Relaxed surfaces of I2O5 (P21/c)

Miller indices refer to the conventional cell with roughly a = 11.1 Å, b = 5.1 Å, c = 8.2 Å, beta = 107.2°. A slab's termination, or an adsorbate's site, needn't be the most stable one. Unless it was free, the lattice is the bulk crystal's, which may come from another functional.

A (001) slab (16 I and 40 O atoms), relaxed in r2SCAN:
56
Lattice="5.0676 0 0 0 11.0342 0 0 0 28.9776" pbc="T T F"
O 4.945 3.617 7.078
O 2.747 9.858 7.449
O 3.317 1.482 7.761
I 4.174 8.49 7.934
O 0.59 7.03 8.015
I 1.949 0.382 8.267
O 2.553 5.206 8.255
I 4.421 3.234 8.701
O 0.107 9.667 8.821
O 0.711 2.136 9.28
O 3.252 7.822 9.328
I 1.514 6.092 9.374
O 0.155 4.829 9.67
O 2.373 0.11 9.971
O 2.696 4.768 11.081
O 4.908 10.996 11.523
O 4.217 2.631 11.797
I 3.405 9.721 11.838
O 1.792 8.272 11.897
I 0.559 1.572 12.243
O 5.04 6.36 12.165
I 3.121 4.514 12.794
O 2.483 10.812 12.891
O 4.3 8.884 13.218
O 1.728 3.461 13.288
I 0.903 7.387 13.274
O 2.384 6.135 13.545
O 0.188 1.336 13.976
O 4.879 5.99 15.002
O 2.684 1.192 15.433
O 3.34 3.866 15.69
I 4.165 10.974 15.703
O 0.767 9.477 15.76
O 2.585 7.549 16.086
I 1.946 2.813 16.184
I 4.509 5.754 16.735
O 0.028 0.967 16.813
I 1.663 8.64 17.14
O 3.276 10.089 17.081
O 0.851 4.696 17.18
O 0.159 7.365 17.454
O 2.371 2.558 17.896
O 2.695 7.217 19.007
O 4.912 2.497 19.308
I 3.554 1.234 19.604
O 1.816 10.538 19.65
O 4.357 5.191 19.697
O 4.96 8.694 20.157
I 0.647 4.093 20.277
O 2.515 2.12 20.723
I 3.118 6.944 20.71
O 4.478 0.297 20.963
I 0.893 9.87 21.044
O 1.751 5.845 21.217
O 2.32 8.503 21.528
O 0.122 3.71 21.9

A (10-3) slab (32 I and 80 O atoms), relaxed in r2SCAN:
112
Lattice="5.0676 0 0 0 31.6535 0 0 0 28.5765" pbc="T T F"
O 2.731 22.915 7.174
O 4.914 12.327 8.503
O 0.069 24.363 8.677
I 3.118 22.347 8.788
O 1.957 26.275 8.88
O 4.924 29.096 9.032
O 1.793 21.185 9.142
I 3.496 27.697 9.144
O 2.68 2.18 9.931
O 2.51 13.812 9.984
O 2.511 23.794 9.967
I 1.044 25.044 9.973
O 4.311 31.585 10.038
I 4.52 11.799 10.13
O 0.633 15.722 10.154
I 0.632 30.427 10.245
O 2.788 18.595 10.327
O 4.407 26.65 10.308
O 2.518 28.599 10.322
I 4.227 17.127 10.435
O 0.773 10.641 10.511
O 0.064 13.274 11.278
I 1.551 14.493 11.291
O 4.98 23.318 11.321
I 3.188 1.402 11.411
O 3.516 21.022 11.436
O 5.055 3.32 11.451
I 2.073 19.916 11.504
O 1.92 5.159 11.557
O 3.277 16.109 11.593
O 0.132 18.035 11.609
O 1.812 0.191 11.664
O 4.788 8.079 11.696
I 3.343 6.574 11.83
O 0.215 29.687 11.802
O 2.635 12.817 12.593
O 2.389 2.689 12.745
I 0.997 3.962 12.749
I 0.427 9.398 12.849
O 4.06 10.508 12.763
O 2.578 24.538 12.775
I 4.546 22.622 12.91
O 0.77 26.467 12.94
O 4.304 5.62 13.021
O 2.363 7.509 12.982
O 2.39 19.168 13.1
O 0.879 21.494 13.122
I 4.226 27.869 13.259
O 2.715 29.167 13.271
O 4.993 14.088 14.023
O 3.475 0.034 14.146
O 4.968 2.42 14.107
O 0.159 24.011 14.061
I 1.652 25.285 14.09
I 3.009 12.156 14.224
O 1.733 16.035 14.182
O 1.593 11.064 14.431
O 3.334 26.717 14.395
I 2.058 30.596 14.353
O 0.099 8.678 14.47
I 3.415 17.466 14.486
O 4.909 18.741 14.516
O 0.075 28.664 14.554
O 2.353 13.584 15.305
I 0.842 14.882 15.318
O 4.189 21.258 15.455
O 2.677 23.584 15.476
O 2.705 3.59 15.594
O 0.763 5.479 15.556
O 4.297 16.285 15.636
I 4.641 1.701 15.727
I 0.521 20.13 15.667
O 1.007 0.59 15.813
I 4.071 7.136 15.827
O 2.678 8.41 15.831
O 2.49 18.214 15.801
O 2.433 29.935 15.984
I 1.725 4.524 16.746
O 4.853 13.064 16.775
O 0.279 3.019 16.881
O 3.256 10.907 16.912
O 3.148 5.939 17.02
O 4.936 24.717 16.968
O 1.791 26.643 16.984
O 0.013 7.779 17.126
O 1.552 21.73 17.141
I 2.994 22.836 17.072
I 1.879 9.696 17.165
O 0.088 19.434 17.255
I 3.517 28.258 17.286
O 5.004 29.478 17.299
O 4.295 0.457 18.065
I 0.84 25.625 18.141
O 2.28 24.156 18.25
I 4.436 12.325 18.332
O 2.55 14.153 18.254
O 0.661 16.102 18.269
O 4.434 27.03 18.423
I 0.548 30.953 18.447
O 0.757 11.167 18.539
O 2.387 8.918 18.645
I 4.023 17.707 18.603
O 2.556 18.958 18.609
O 2.558 28.94 18.593
I 1.572 15.055 19.433
O 3.275 21.567 19.435
O 0.144 13.656 19.545
O 3.111 16.477 19.696
I 1.95 20.405 19.788
O 4.999 18.388 19.9
O 0.154 30.425 20.073
O 2.337 19.836 21.403

A (011) slab (24 I and 60 O atoms), relaxed in r2SCAN:
84
Lattice="9.6715 0 0 -2.7863 10.6766 0 0 0 29.6464" pbc="T T F"
O 7.025 6.063 7.03
O -0.387 7.265 8.252
O 4.066 7.842 8.554
I 7.427 5.892 8.721
O 5.748 5.002 9.218
I 0.956 8.072 9.164
O 7.083 2.599 9.477
O 6.815 7.467 9.51
O 5.695 9.876 9.6
I 5.465 3.159 9.885
O 0.425 4.072 9.9
I 4.94 8.31 10.011
O 1.599 6.673 10.153
O 0.075 9.044 10.396
O 2.965 9.322 10.545
O 4.78 1.204 10.553
I -1.919 10.625 10.999
O -0.328 1.393 11.154
I 0.669 5.098 11.315
O -0.934 5.925 11.384
O 3.922 5.83 11.487
O 5.732 3.626 11.633
I 2.4 10.562 11.799
O 2.182 0.617 12.034
O 7.037 9.416 12.123
O 6.781 0.443 12.378
I 8.366 2.346 12.634
O 0.057 3.629 12.746
O 6.25 6.763 12.711
O 3.079 3.765 12.888
I 4.505 5.035 12.946
O 1.129 6.887 13.201
I -1.885 7.39 13.392
O 3.069 8.788 13.558
O 4.249 1.434 13.83
O 9.048 1.354 13.928
I 2.621 2.11 14.053
O 7.197 3.455 14.06
O 3.662 6.148 14.256
O -1.313 5.928 14.425
I 2.215 7.49 14.471
O 7.124 8.305 14.835
O 0.386 8.891 14.812
O 1.938 0.591 15.221
I 5.295 9.705 15.175
O 6.634 0.37 15.391
O 3.099 3.064 15.587
I 7.676 4.409 15.594
O 1.248 5.164 15.719
O 6.048 5.085 15.816
O 4.441 8.408 16.088
I -0.277 9.806 16.255
O 6.381 10.308 16.445
I 5.791 1.484 16.7
O 7.217 2.754 16.758
O 0.568 2.89 16.9
O 1.26 10.432 16.935
I 1.931 4.172 17.012
O 3.515 6.076 17.268
O 0.473 7.779 17.524
O 8.114 5.902 17.613
I 5.11 6.633 17.848
O 4.565 2.892 18.014
O 6.375 0.688 18.159
O 1.558 0.594 18.263
I -0.045 1.421 18.332
O 0.953 5.126 18.492
I -0.242 6.571 18.648
O 5.516 5.315 19.093
O 4.545 7.873 19.102
O 7.435 8.152 19.251
O 5.911 10.522 19.494
I 2.57 8.885 19.636
O 0.2 2.447 19.746
I 4.832 3.359 19.761
O 1.815 7.319 20.047
O 0.695 9.728 20.137
O 3.214 3.92 20.169
O 4.548 1.517 20.428
I 6.554 9.124 20.482
I 2.869 0.627 20.925
O 3.444 9.354 21.092
O -1.774 9.931 21.395
O 3.272 0.455 22.616

A (10-2) slab (24 I and 60 O atoms), relaxed in r2SCAN:
84
Lattice="5.0676 0 0 0 21.1442 0 0 0 28.0124" pbc="T T F"
O 2.664 1.718 7.139
O 4.937 12.29 7.139
I 3.058 0.943 8.663
I 4.544 11.515 8.663
O 0.009 2.943 8.812
O 2.525 13.515 8.812
O 0.795 10.313 8.868
O 1.739 20.885 8.868
O 1.901 4.804 9.214
O 0.633 15.376 9.214
I 3.383 6.168 9.668
O 4.821 7.622 9.741
I 4.218 16.74 9.668
O 2.781 18.194 9.741
O 2.447 2.224 10.026
O 0.086 12.796 10.026
I 0.978 3.456 10.187
I 1.556 14.028 10.187
O 4.328 5.01 10.692
O 3.273 15.583 10.692
O 2.408 6.916 10.947
O 0.126 17.488 10.947
I 0.475 8.787 11.078
O 4.114 9.908 11.129
I 2.058 19.359 11.078
O 3.487 20.48 11.129
O 4.945 1.621 11.29
O 2.656 12.194 11.29
O 0.141 7.855 12.568
O 2.393 18.427 12.568
I 4.533 0.751 12.803
I 3.069 11.323 12.803
O 2.56 2.696 12.874
O 1.667 10.179 12.862
O 5.041 13.268 12.874
O 0.867 20.751 12.862
O 0.731 4.579 13.269
O 1.803 15.151 13.269
I 4.172 5.959 13.745
I 3.43 16.531 13.745
O 2.677 7.256 13.929
O 4.924 17.828 13.929
O 0.144 1.996 14.084
O 2.39 12.568 14.084
I 1.638 3.293 14.268
I 0.896 13.865 14.268
O 3.265 4.673 14.743
O 4.337 15.245 14.743
O 0.026 6.556 15.138
O 2.508 17.128 15.138
I 1.999 8.501 15.21
O 3.401 9.644 15.15
I 0.535 19.073 15.21
O 4.2 20.216 15.15
O 2.674 1.397 15.445
O 4.927 11.969 15.445
O 2.411 7.63 16.723
O 0.122 18.202 16.723
I 3.009 0.464 16.934
O 0.954 9.916 16.884
I 4.592 11.037 16.934
O 1.58 20.488 16.884
O 4.941 2.336 17.066
O 2.66 12.908 17.066
O 1.794 4.241 17.32
O 0.74 14.813 17.32
I 3.512 5.796 17.825
I 4.09 16.368 17.825
O 4.981 7.027 17.987
O 2.62 17.599 17.987
O 2.287 1.629 18.271
I 0.85 3.083 18.345
O 0.247 12.201 18.271
I 1.684 13.655 18.345
O 4.434 4.447 18.798
O 3.167 15.02 18.798
O 4.272 9.51 19.145
O 3.329 20.082 19.145
O 2.543 6.309 19.201
O 5.058 16.881 19.201
I 0.524 8.309 19.35
I 2.01 18.881 19.35
O 0.13 7.533 20.873
O 2.404 18.105 20.873
